Relaxed structures: amorphous SiO2/HfO2 with an oxide layer of 75% Tb and 25% Th

Each slab has the added oxide between SiO2 below and HfO2 above. Learned potentials melted, quenched and relaxed it. DFT then relaxed only its middle, for up to 12 steps.

A slab (Hf24O109Si24Tb6Th2), relaxed in r2SCAN:
165
Lattice="10.5 0 0 0 10.5 0 0 0 30" pbc="T T F"
O 6.931 1.698 5.493
O 6.355 4.455 5.722
O 7.755 9.486 5.717
O 8.863 3.273 5.842
O 6.727 7.056 5.992
Si 7.271 3.165 6.137
O 9.401 7.14 6.08
Si 6.895 0.259 6.294
O 0.881 2.665 6.33
O 5.298 10.439 6.297
O 4.234 6.1 6.407
Si 8.002 7.991 6.379
Si 5.842 5.8 6.538
O 1.516 6.285 6.546
O 3.029 1.208 6.915
O 3.01 3.944 6.937
Si 10.006 3.238 6.979
Si 2.876 5.554 7.131
Si 10.464 6.344 7.086
Si 2.219 2.569 7.249
O 10.113 4.796 7.425
Si 4.367 0.51 7.5
O 7.133 3.147 7.75
O 7.339 0.576 7.853
O 8.03 8.326 7.963
O 6.109 5.636 8.125
O 9.803 2.257 8.298
O 5.075 1.674 8.403
O 10.271 7.116 8.51
O 4.183 9.731 8.462
Si 6.678 1.872 8.62
O 2.779 5.827 8.73
O 1.797 2.549 8.829
Si 8.895 7.682 9.168
Si 0.471 1.819 9.406
Si 6.171 6.4 9.554
O 1.02 0.296 9.718
O 5.302 7.776 9.764
Si 4.598 9.257 9.947
O 7.756 6.753 9.95
O 7.025 1.865 10.197
Si 2.114 5.963 10.222
O 9.455 8.651 10.31
O 1.354 7.365 10.447
O 1.038 4.791 10.484
O 5.742 5.303 10.641
O 3.187 9.312 10.735
O 5.618 10.25 10.712
O 0.017 2.42 10.817
Si 1.903 10.28 11.027
O 3.274 5.88 11.327
Si 0.171 8.089 11.29
Si 6.513 0.916 11.438
Si 0.507 3.753 11.604
O 2.474 1.036 11.84
Si 4.723 5.474 11.911
O 0.878 9.405 11.937
O 7.712 0.165 12.23
O 9.731 4.271 12.39
O 9.979 7.18 12.37
O 5.765 1.796 12.567
O 1.698 3.379 12.637
Tb 7.655 7.219 12.612
O 4.584 4.085 12.682
O 5.305 6.651 12.815
Si 2.18 1.926 13.177
Si 5.002 2.82 13.586
O 7.769 5.395 13.594
O 6.226 8.951 13.583
Si 7.524 9.915 13.704
Si 9.227 4.744 13.864
O 8.715 8.835 13.878
O 3.604 2.046 13.989
O 1.165 1.229 14.178
Tb 4.432 7.954 14.461
O 10.183 5.857 14.584
O 2.411 8.744 14.625
Tb 0.267 8.078 14.657
O 7.496 0.476 14.895
O 5.725 3.291 14.951
O 9.293 3.537 14.955
Tb 9.621 1.38 15.491
O 0.228 9.933 15.91
Th 2.296 0.105 16.098
O 4.781 6.373 16.059
Hf 5.971 4.79 16.336
O 4.597 9.262 16.267
O 7.699 5.535 16.509
Tb 6.154 0.433 16.737
Tb 9.786 5.226 16.652
O 0.891 1.966 16.8
O 0.516 7.166 16.751
O 4.139 1.381 17.107
O 8.153 1.577 17.167
Th 4.38 7.752 18.031
O 5.611 3.938 18.126
O 2.347 9.141 18.224
O 6.511 9.204 18.297
O 9.662 3.716 18.412
O 2.656 3.753 18.477
Hf 0.957 2.618 18.642
O 2.514 6.49 18.619
O 6.204 6.485 18.625
Hf 0.795 7.691 18.626
O 9.497 8.865 18.62
O 9.483 6.345 18.666
O 6.167 1.391 18.841
Hf 4.24 2.392 18.872
Hf 8.16 2.262 18.988
Hf 7.846 7.662 19.032
O 2.335 1.271 19.248
O 10.01 1.316 19.438
O 4.45 9.058 19.979
O 7.74 3.902 20.132
Hf 5.97 5.05 20.099
Hf 2.621 5.098 20.106
Hf 2.735 10.076 20.144
Hf 6.114 10.292 20.145
Hf 9.607 5.011 20.167
Hf 9.516 10.053 20.235
O 4.357 3.821 20.401
O 0.854 3.893 20.363
O 0.883 9.32 20.418
O 0.779 6.454 20.547
O 7.745 8.993 20.547
O 4.387 1.028 20.612
O 7.86 1.014 20.633
O 4.34 6.336 20.593
O 7.849 6.376 20.646
O 2.585 5.232 22.27
O 6.091 5.235 22.267
O 9.594 5.228 22.268
O 2.59 10.484 22.272
O 6.093 10.484 22.271
O 9.588 10.478 22.269
O 2.591 2.509 22.46
O 6.09 2.51 22.458
O 9.59 2.504 22.464
O 2.591 7.759 22.461
O 6.09 7.761 22.459
O 9.592 7.755 22.461
Hf 7.84 6.642 22.749
Hf 0.841 1.39 22.753
Hf 4.34 1.393 22.753
Hf 7.839 1.391 22.754
Hf 0.84 6.639 22.754
Hf 4.339 6.644 22.75
Hf 6.091 3.978 23.849
Hf 2.59 3.977 23.852
Hf 9.591 3.976 23.852
Hf 2.591 9.226 23.854
Hf 6.091 9.227 23.852
Hf 9.591 9.224 23.852
O 0.838 0.016 24.224
O 4.341 0.018 24.224
O 7.841 0.018 24.228
O 0.838 5.266 24.229
O 4.339 5.268 24.22
O 7.84 5.269 24.22
O 0.842 2.825 24.279
O 4.341 2.828 24.278
O 7.837 2.828 24.279
O 0.841 8.075 24.28
O 4.342 8.076 24.28
O 7.839 8.076 24.275

A slab (Hf24O109Si24Tb6Th2), relaxed in r2SCAN:
165
Lattice="10.5 0 0 0 10.5 0 0 0 29" pbc="T T F"
O 0.493 5.216 5.108
O 2.573 7.153 5.295
O 10.473 7.84 5.55
O 10.097 2.412 5.711
Si 1.056 6.641 5.733
O 5.292 7.533 5.815
O 3.752 9.564 5.847
O 7.954 8.522 5.96
Si 0.107 3.94 6.099
Si 3.743 7.962 6.147
O 7.368 5.939 6.175
O 5.491 1.182 6.314
Si 6.806 7.455 6.431
O 10.063 10.273 6.438
Si 9.496 8.738 6.503
O 2.925 1.389 6.586
Si 4.159 0.345 6.74
O 8.011 1.134 6.847
Si 9.605 1.288 6.819
O 1.523 3.655 6.804
O 6.892 3.44 6.968
O 9.396 4.462 7.037
Si 6.64 1.864 7.245
Si 7.82 4.749 7.201
O 1.114 6.364 7.325
Si 2.595 2.684 7.477
O 3.295 7.754 7.712
O 3.906 3.559 7.796
O 6.683 7.696 8.043
O 9.544 8.254 8.064
O 10.08 1.79 8.313
O 5.128 5.672 8.264
O 4.412 10.347 8.276
Si 2.109 6.927 8.457
O 7.615 5.301 8.719
O 6.284 1.548 8.81
O 2.072 2.208 8.913
Si 4.027 4.717 8.917
Si 6.416 6.373 8.927
O 2.683 5.588 9.149
O 1.267 7.858 9.428
Si 5.343 0.393 9.462
Si 0.561 2.182 9.527
Si 10.157 8.021 9.558
O 6.253 9.737 10.164
O 10.465 3.4 10.412
O 4.522 4.382 10.453
O 6.327 6.768 10.455
O 9.629 6.825 10.509
O 9.918 9.34 10.462
O 4.234 0.82 10.586
O 0.673 1.042 10.596
O 2.029 9.587 11.314
Si 0.497 10.161 11.323
Si 3.385 10.401 11.636
Si 6.057 9.474 11.759
Si 4.32 4.85 12.036
Si 6.77 6.619 11.986
O 4.439 9.14 11.96
Si 10.298 3.495 12.055
Si 9.708 6.489 12.143
O 0.07 5.104 12.346
O 3.084 5.816 12.371
O 8.159 5.981 12.412
O 6.819 8.199 12.456
O 6.521 0.219 12.602
O 8.83 3.004 12.598
O 5.602 5.758 12.671
O 10.467 0.003 12.797
O 3.171 0.787 12.939
O 0.928 2.765 12.929
O 4.193 3.557 12.988
O 10.11 7.673 13.126
Tb 2.097 4.59 13.943
Tb 8.609 9.955 13.977
Th 5.177 1.67 14.066
Si 8.19 2.817 14.112
Tb 3.763 8.146 14.058
Hf 1.339 0.832 14.205
O 6.796 3.66 14.245
O 7.639 1.341 14.458
O 1.969 9.399 14.588
O 4.79 9.982 14.903
O 2.348 2.439 15.01
O 0.411 5.474 15.145
O 2.511 6.727 15.058
O 9.27 3.183 15.224
O 10.354 0.459 15.428
Tb 0.526 7.806 15.428
O 4.991 7.067 15.603
O 8.599 8.527 15.556
Th 6.287 5.353 15.741
O 4.114 4.506 16.041
O 4.774 1.808 16.215
Hf 10.179 4.334 16.475
O 8.516 5.578 16.568
Hf 3.018 2.844 16.858
Hf 4.632 10.247 16.903
Hf 3.295 6.376 16.952
O 6.643 10.066 17.238
O 2.646 0.697 17.401
O 0.781 2.752 17.361
O 2.018 4.736 17.432
O 10.376 8.936 17.434
O 1.622 7.286 17.488
Hf 8.296 8.821 17.486
Tb 0.288 0.594 17.679
O 6.553 4.369 17.81
O 6.843 7.261 17.794
O 4.195 8.433 17.911
O 8.726 0.206 18.443
O 9.761 4.511 18.599
Hf 8.11 5.682 18.558
O 4.975 0.637 18.694
O 4.342 5.891 18.726
O 3.679 3.066 18.865
O 9.129 7.378 18.93
Hf 0.624 7.811 19.135
Hf 6.883 0.59 19.171
Hf 1.128 4.09 19.197
Hf 5.448 7.583 19.237
Hf 5.302 4.096 19.378
Tb 3.077 0.802 19.62
O 1.491 9.502 19.79
O 1.382 2.252 19.931
O 6.56 2.496 19.879
O 1.318 5.981 19.895
O 6.575 9.24 19.898
O 6.578 5.843 19.955
O 10.447 0.649 21.545
O 5.196 0.652 21.549
O 10.448 4.151 21.541
O 10.445 7.65 21.542
O 5.196 4.156 21.552
O 5.196 7.652 21.552
O 2.476 0.649 21.749
O 7.726 0.648 21.736
O 2.477 4.147 21.746
O 7.726 4.149 21.737
O 7.723 7.646 21.744
O 2.476 7.651 21.747
Hf 1.363 2.398 22.031
Hf 6.611 2.398 22.027
Hf 1.364 5.899 22.027
Hf 6.609 5.896 22.035
Hf 1.363 9.398 22.03
Hf 6.611 9.399 22.029
Hf 3.95 0.649 23.137
Hf 9.197 0.646 23.128
Hf 3.949 4.148 23.138
Hf 9.199 4.146 23.127
Hf 3.949 7.649 23.139
Hf 9.2 7.645 23.128
O 5.246 2.402 23.504
O 10.494 2.401 23.502
O 5.246 5.899 23.514
O 10.495 5.896 23.499
O 5.248 9.401 23.508
O 10.495 9.395 23.502
O 2.804 2.399 23.563
O 8.053 2.396 23.55
O 2.803 5.899 23.558
O 8.054 5.894 23.556
O 2.805 9.399 23.562
O 8.055 9.399 23.551

A slab (Hf24O109Si24Tb6Th2), relaxed in r2SCAN:
165
Lattice="10.5 0 0 0 10.5 0 0 0 29" pbc="T T F"
O 1.396 0.926 5.025
O 4.021 1.155 5.067
O 2.792 8.955 5.072
O 6.609 2.054 5.221
O 0.823 3.657 5.331
Si 2.76 0.124 5.485
O 9.337 1.757 5.472
O 4.261 6.503 5.522
O 4.731 3.863 5.595
Si 0.438 2.083 5.715
Si 5.057 2.26 5.753
O 1.676 6.366 5.92
Si 2.963 7.455 5.903
O 9.622 5.495 6.132
Si 7.914 2.068 6.226
Si 0.707 5.04 6.269
Si 5.08 5.308 6.32
O 6.716 5.609 6.333
O 8.079 3.522 6.93
Si 8.201 5.135 6.902
O 2.84 0.066 7.104
O 0.707 1.94 7.297
O 7.493 1.018 7.416
O 5.08 1.998 7.366
O 3.342 8.028 7.38
O 5.368 9.921 7.679
O 1.086 4.467 7.781
O 4.499 5.243 7.85
Si 3.788 9.513 7.873
Si 6.01 0.874 8.095
O 8.447 5.785 8.359
Si 0.792 3.009 8.5
O 9.846 2.492 9.197
Si 4.672 5.626 9.385
O 3.641 9.339 9.48
O 10.452 10.348 9.509
O 5.771 1.476 9.571
O 1.937 2.814 9.697
O 5.884 6.632 9.673
Si 9.158 6.245 9.755
O 9.545 7.854 9.764
O 3.354 6.48 9.91
Si 9.518 1.129 10.052
O 4.674 4.173 10.074
O 10.39 5.319 10.11
O 1.523 8.102 10.188
Si 0.134 8.921 10.291
O 8.067 0.457 10.365
Si 3.146 8.121 10.441
Si 5.43 2.75 10.548
O 8.062 6.145 10.96
Si 6.683 7.043 11.045
O 6.931 8.626 10.964
Tb 1.691 5.362 11.141
Si 2.476 2.349 11.221
O 6.76 3.235 11.234
O 4.093 2.214 11.378
O 10.112 1.552 11.508
Si 7.242 10.124 11.571
O 2.077 0.838 11.735
O 3.681 8.131 11.908
O 0.165 9.452 11.882
O 5.88 0.272 12.09
Si 0.574 0.52 12.275
O 1.899 3.438 12.255
O 6.023 6.388 12.347
O 8.203 9.948 12.843
Tb 7.233 4.463 12.907
O 1.362 6.383 12.894
O 0.334 0.636 13.842
Th 4.628 0.85 13.834
O 5.991 2.821 13.816
O 9.165 3.95 13.789
Tb 4.45 7.15 13.843
O 9.45 7.317 13.786
Hf 9.593 9.307 14.045
Si 0.487 6.886 14.146
O 0.965 8.442 14.601
O 5.212 5.083 14.733
O 4.109 9.259 14.653
Th 0.293 3.237 14.803
Si 5.421 3.525 15.172
O 6.104 0.411 15.303
O 0.545 5.691 15.267
O 6.112 7.515 15.325
O 2.933 7.017 15.405
O 4.093 2.646 15.49
O 9.142 9.866 15.827
O 2.588 0.561 16.049
Hf 2.455 9.017 16.014
Hf 5.784 9.218 16.216
O 9.562 2.016 16.325
O 6.467 3.609 16.388
O 1.732 3.697 16.566
Hf 1.997 5.9 16.817
Si 9.518 0.479 16.926
Tb 6.059 5.862 16.857
Hf 3.034 2.15 17.309
O 1.497 7.896 17.42
O 4.106 8.982 17.372
O 3.858 5.767 17.579
O 0.375 0.085 17.735
O 6.992 8.813 17.67
O 8.318 0.523 18.02
Tb 7.896 2.821 18.048
O 7.863 5.092 17.971
O 4.288 3.379 18.314
O 0.808 5.668 18.489
O 4.03 0.842 18.721
O 1.851 2.324 19.045
O 5.922 6.754 19.064
O 9.867 2.451 19.311
Hf 4.028 9.365 19.348
Hf 7.756 9.505 19.314
O 8.783 7.684 19.431
O 6.56 1.948 19.457
Tb 0.795 7.751 19.542
Hf 0.551 0.832 19.61
Hf 0.683 4.031 19.583
Hf 4.182 5.792 19.575
Hf 7.747 6.023 19.678
O 3.117 7.524 19.702
Hf 4.819 2.413 19.902
O 2.155 9.913 20.093
O 9.416 4.851 20.25
O 5.888 9.635 20.159
O 9.627 9.956 20.191
O 5.773 4.501 20.25
O 2.549 4.622 20.253
O 0.692 0.827 21.822
O 4.202 0.827 21.824
O 7.691 0.827 21.825
O 0.696 6.078 21.822
O 4.2 6.076 21.823
O 7.694 6.078 21.823
O 0.696 3.547 22.011
O 4.198 3.546 22.013
O 7.7 3.547 22.015
O 0.692 8.798 22.025
O 4.196 8.797 22.022
O 7.69 8.796 22.023
Hf 2.448 4.661 22.3
Hf 5.949 4.664 22.3
Hf 9.448 4.662 22.301
Hf 2.444 9.909 22.306
Hf 5.944 9.914 22.311
Hf 9.441 9.91 22.308
Hf 0.694 2.074 23.405
Hf 4.196 2.075 23.407
Hf 7.696 2.076 23.409
Hf 0.693 7.321 23.411
Hf 4.194 7.322 23.411
Hf 7.691 7.322 23.412
O 2.444 0.775 23.778
O 5.945 0.779 23.787
O 9.441 0.776 23.781
O 2.445 3.217 23.824
O 5.947 3.222 23.826
O 9.449 3.22 23.831
O 2.444 6.022 23.777
O 5.945 6.024 23.782
O 9.444 6.024 23.779
O 2.444 8.465 23.834
O 5.941 8.469 23.84
O 9.44 8.466 23.835

A slab (Hf24O109Si24Tb6Th2), relaxed in r2SCAN:
165
Lattice="10.5 0 0 0 10.5 0 0 0 29" pbc="T T F"
O 1.267 0.123 5.018
O 0.49 7.967 5.122
O 6.557 0.323 5.212
O 2.345 2.781 5.189
O 3.813 0.568 5.33
O 9.202 10.196 5.258
O 9.549 5.747 5.51
Si 2.338 1.19 5.647
O 5.148 8.707 5.619
Si 0.176 9.542 5.59
O 1.743 5.409 5.675
O 7.135 4.186 5.836
O 4.388 4.452 5.903
Si 0.481 6.482 5.908
O 7.004 6.656 5.931
Si 5.132 10.328 5.875
Si 2.765 4.144 6.045
Si 7.849 10.387 6.143
Si 8.097 5.47 6.211
Si 6.256 7.944 6.55
Si 5.749 4.013 6.726
O 7.51 8.94 6.814
O 1.971 1.234 7.231
O 0.181 9.492 7.204
O 5.652 2.505 7.28
O 7.8 0.941 7.404
O 5.297 0.058 7.5
O 0.517 6.892 7.482
O 2.685 3.723 7.615
O 8.501 5.274 7.787
O 5.387 7.601 7.88
Si 6.307 1.23 8.052
O 5.978 4.854 8.117
Si 0.326 8.301 8.272
Si 2.272 2.344 8.36
Si 7.344 5.256 8.936
O 1.694 8.533 9.144
O 3.563 1.872 9.242
O 1.066 2.553 9.42
Si 5.573 7.409 9.475
O 9.773 7.885 9.492
O 6.217 1.713 9.576
O 7.061 6.718 9.617
O 0.479 0.103 9.748
O 7.759 4.18 10.039
O 4.582 6.318 10.148
Si 4.778 2.186 10.249
O 5.335 8.889 10.155
Si 1.486 9.507 10.432
Si 0.311 1.563 10.484
O 9.316 2.135 10.713
O 0.86 6.073 10.836
O 4.633 3.673 10.865
Si 10.336 7.348 10.937
O 2.945 9.727 11.039
Si 8.359 3.336 11.289
Si 4.531 9.785 11.269
O 4.776 0.959 11.355
Si 4.563 5.268 11.401
O 0.592 8.692 11.587
O 0.958 1.054 11.889
O 1.619 3.621 12.094
O 9.302 4.345 12.145
Si 1.597 5.225 12.07
O 3.152 5.635 12.133
O 9.231 6.981 12.085
O 7.204 2.816 12.262
O 5.723 5.501 12.465
O 5.124 9.398 12.687
Si 9.566 5.659 13.044
Tb 6.271 1.075 13.236
O 0.677 5.722 13.35
O 7.896 10.081 13.39
Hf 1.766 2.131 13.453
Tb 10.055 9.925 13.709
O 3.353 1.036 13.95
Tb 6.529 4.634 14.246
Tb 6.407 8.588 14.214
O 0.074 1.489 14.299
O 8.678 5.606 14.359
O 6.465 2.533 14.898
O 1.584 9.593 15.03
O 1.932 3.236 15.171
O 5.769 10.455 15.236
O 6.52 6.659 15.272
O 4.29 8.401 15.339
O 9.498 8.581 15.503
Hf 3.507 10.264 15.529
O 4.686 4.622 15.747
Tb 10.418 2.514 16.248
O 8.442 1.347 16.512
Hf 6.434 1.408 16.512
Tb 8.626 6.613 16.472
O 4.203 1.525 16.637
Hf 3.302 3.342 16.602
Th 4.631 6.714 16.705
Hf 0.589 9.04 16.73
O 9.058 4.335 16.859
O 0.159 0.458 17.127
O 0.428 7.072 17.392
O 2.604 9.637 17.462
O 2.924 5.257 17.629
O 6.541 7.02 17.736
O 1.632 2.892 17.776
O 6.998 10.278 17.919
O 6.84 2.77 18.134
Hf 8.961 0.394 18.248
O 9.79 9.08 18.613
Hf 8.629 4.008 18.736
O 4.235 3.413 18.798
O 8.539 6.12 18.807
O 9.695 2.186 18.974
Si 3.521 4.849 19.087
O 4.651 8.732 19.184
O 4.668 5.931 19.349
Hf 3.007 9.875 19.399
Hf 1.031 2.837 19.646
Hf 6.617 6.446 19.626
Th 0.079 6.989 19.553
O 4.724 0.805 19.713
O 10.338 4.56 19.671
Hf 6.189 9.833 19.696
Hf 5.793 2.519 19.799
O 2.009 8.258 20.116
O 2.032 1.108 20.159
O 7.342 1.093 20.21
O 7.096 4.456 20.155
O 2.357 4.57 20.173
O 7.343 8.198 20.258
O 6.082 6.374 21.848
O 0.838 2.874 21.857
O 6.085 2.88 21.863
O 0.83 6.378 21.861
O 0.831 9.868 21.863
O 6.085 9.869 21.856
O 3.356 6.373 22.049
O 3.362 2.872 22.056
O 8.611 2.876 22.051
O 8.609 6.376 22.06
O 3.359 9.872 22.051
O 8.61 9.877 22.064
Hf 2.247 1.122 22.342
Hf 7.498 1.126 22.346
Hf 2.246 4.623 22.34
Hf 7.495 4.626 22.341
Hf 2.241 8.123 22.345
Hf 7.497 8.125 22.341
Hf 4.831 2.873 23.445
Hf 10.082 2.876 23.44
Hf 4.832 6.373 23.433
Hf 10.08 6.375 23.448
Hf 4.831 9.87 23.438
Hf 10.083 9.874 23.45
O 0.875 1.125 23.813
O 6.124 1.123 23.814
O 0.875 4.626 23.813
O 6.125 4.63 23.813
O 0.874 8.126 23.823
O 6.124 8.12 23.809
O 3.684 1.121 23.869
O 8.935 1.132 23.874
O 3.684 4.625 23.866
O 8.933 4.624 23.87
O 3.684 8.123 23.865
O 8.932 8.126 23.875

A slab (Hf24O109Si24Tb6Th2), relaxed in r2SCAN:
165
Lattice="10.5 0 0 0 10.5 0 0 0 30" pbc="T T F"
O 7.506 3.908 5.5
O 5.923 6.235 5.689
O 10.264 2.8 5.777
Si 8.931 3.667 6.286
O 4.933 3.802 6.333
Si 6.281 4.722 6.261
O 3.517 6.931 6.318
O 5.306 8.948 6.331
O 1.143 0.468 6.407
O 2.437 2.69 6.414
O 4.754 1.205 6.625
O 9.44 5.187 6.596
Si 5.055 7.336 6.555
Si 0.943 2.064 6.692
O 1.452 8.335 6.813
Si 3.985 2.627 6.962
O 1.377 5.684 7.138
Si 2.263 7.018 7.322
Si 4.836 10.209 7.29
Si 1.723 9.815 7.392
O 8.547 2.899 7.669
O 3.308 9.922 7.717
O 6.855 5.044 7.75
Si 10.419 5.594 7.817
O 5.298 7.05 8.142
O 0.447 2.175 8.262
O 3.798 2.827 8.566
O 10.167 6.987 8.594
O 5.816 10.239 8.596
Si 6.586 6.3 8.735
Si 9.658 3 8.847
O 7.691 7.498 8.8
O 1.031 9.946 8.814
O 2.628 7.058 8.902
O 10.247 4.505 8.999
Si 9.097 7.539 9.64
Si 3.984 2.518 10.155
O 6.433 5.649 10.193
Si 5.642 10.403 10.19
O 8.986 2.713 10.31
O 9.701 8.901 10.263
Si 0.706 9.535 10.325
O 5.199 1.452 10.44
Si 2.369 7.058 10.483
O 2.63 1.877 10.776
O 4.229 3.903 10.903
O 8.872 6.535 10.889
O 1.87 8.549 10.88
O 4.552 9.379 10.87
O 7.052 9.958 10.901
O 1.134 6.152 11.013
O 3.698 6.481 11.172
O 0.75 0.247 11.387
Si 7.409 6.015 11.418
Si 9.073 3.419 11.81
O 0.1 3.956 11.884
Si 2.005 1.083 12.032
Si 3.94 5.081 11.993
O 6.843 7.42 12.043
O 7.909 4.622 12.119
Si 0.97 5.244 12.344
Si 7.075 9.026 12.252
Si 4.253 9.331 12.499
O 3.217 0.109 12.683
O 2.488 4.747 12.747
O 5.193 5.197 12.948
O 8.822 2.489 13.065
O 8.417 9.198 13.123
O 5.796 9.578 13.117
O 1.53 1.751 13.384
O 3.696 8.2 13.449
O 0.209 5.81 13.651
Tb 8.499 0.688 14.25
Tb 9.072 7.261 14.179
O 7.196 6.368 14.515
Th 6.527 4.156 14.666
O 6.641 1.815 14.797
Tb 2.436 0.018 14.924
Tb 0.857 3.295 14.966
Tb 5.095 7.287 15.035
O 1.254 8.86 15.393
O 10.171 1.129 15.538
O 4.691 5.14 15.572
O 2.368 2.016 15.939
O 4.425 10.104 15.946
O 7.665 10.194 16.067
O 9.24 7.738 16.226
O 1.73 4.936 16.324
Hf 6.026 0.856 16.492
O 7.216 4.363 16.635
O 10.093 3.414 16.701
O 3.598 7.195 16.773
O 4.763 2.459 16.905
Th 1.17 7.319 16.9
O 6.047 8.076 16.902
Si 3.241 2.025 17.31
Hf 3.715 5.061 17.312
Hf 9.557 1.481 17.424
Hf 7.895 8.614 17.351
O 7.638 1.947 17.649
Hf 4.219 8.95 17.932
O 3.055 0.591 18.054
O 10.218 6.099 18.15
O 2.732 3.268 18.254
Hf 0.582 4.198 18.264
O 9.293 10.04 18.269
O 5.774 10.388 18.32
Hf 7.128 3.801 18.534
O 5.384 5.163 18.508
O 2.216 5.741 18.598
O 2.315 8.381 18.737
O 0.378 2.135 18.793
O 9.026 4.171 19.098
O 8.158 7.78 19.25
O 4.969 8.07 19.521
O 5.99 2.611 19.69
Tb 2.008 1.148 20.035
Hf 9.238 6.088 19.976
Hf 5.799 0.777 20.171
Hf 5.522 6.351 20.168
Hf 1.962 6.851 20.229
Hf 9.297 9.375 20.172
O 0.074 7.757 20.308
O 7.324 5.407 20.545
O 0.573 5.246 20.577
O 3.954 0.198 20.662
O 3.766 5.693 20.715
O 7.51 10.314 20.685
O 0.395 10.42 20.692
O 2.16 1.317 22.322
O 5.661 1.321 22.322
O 9.162 1.315 22.323
O 2.159 6.564 22.306
O 5.657 6.568 22.305
O 9.163 6.564 22.309
O 2.16 4.035 22.506
O 5.662 4.039 22.509
O 9.164 4.035 22.504
O 2.16 9.289 22.513
O 5.662 9.293 22.516
O 9.16 9.289 22.513
Hf 0.413 5.151 22.788
Hf 3.91 5.151 22.787
Hf 7.414 5.151 22.785
Hf 0.41 10.403 22.805
Hf 3.91 10.403 22.804
Hf 7.412 10.405 22.806
Hf 2.161 2.566 23.904
Hf 5.662 2.569 23.904
Hf 9.163 2.569 23.903
Hf 2.159 7.81 23.895
Hf 5.66 7.811 23.895
Hf 9.16 7.812 23.896
O 0.414 1.27 24.28
O 3.912 1.269 24.279
O 7.412 1.271 24.281
O 0.411 3.713 24.322
O 3.91 3.712 24.32
O 7.414 3.714 24.319
O 0.414 6.515 24.264
O 3.909 6.514 24.263
O 7.409 6.516 24.259
O 0.408 8.957 24.326
O 3.909 8.955 24.324
O 7.411 8.957 24.328
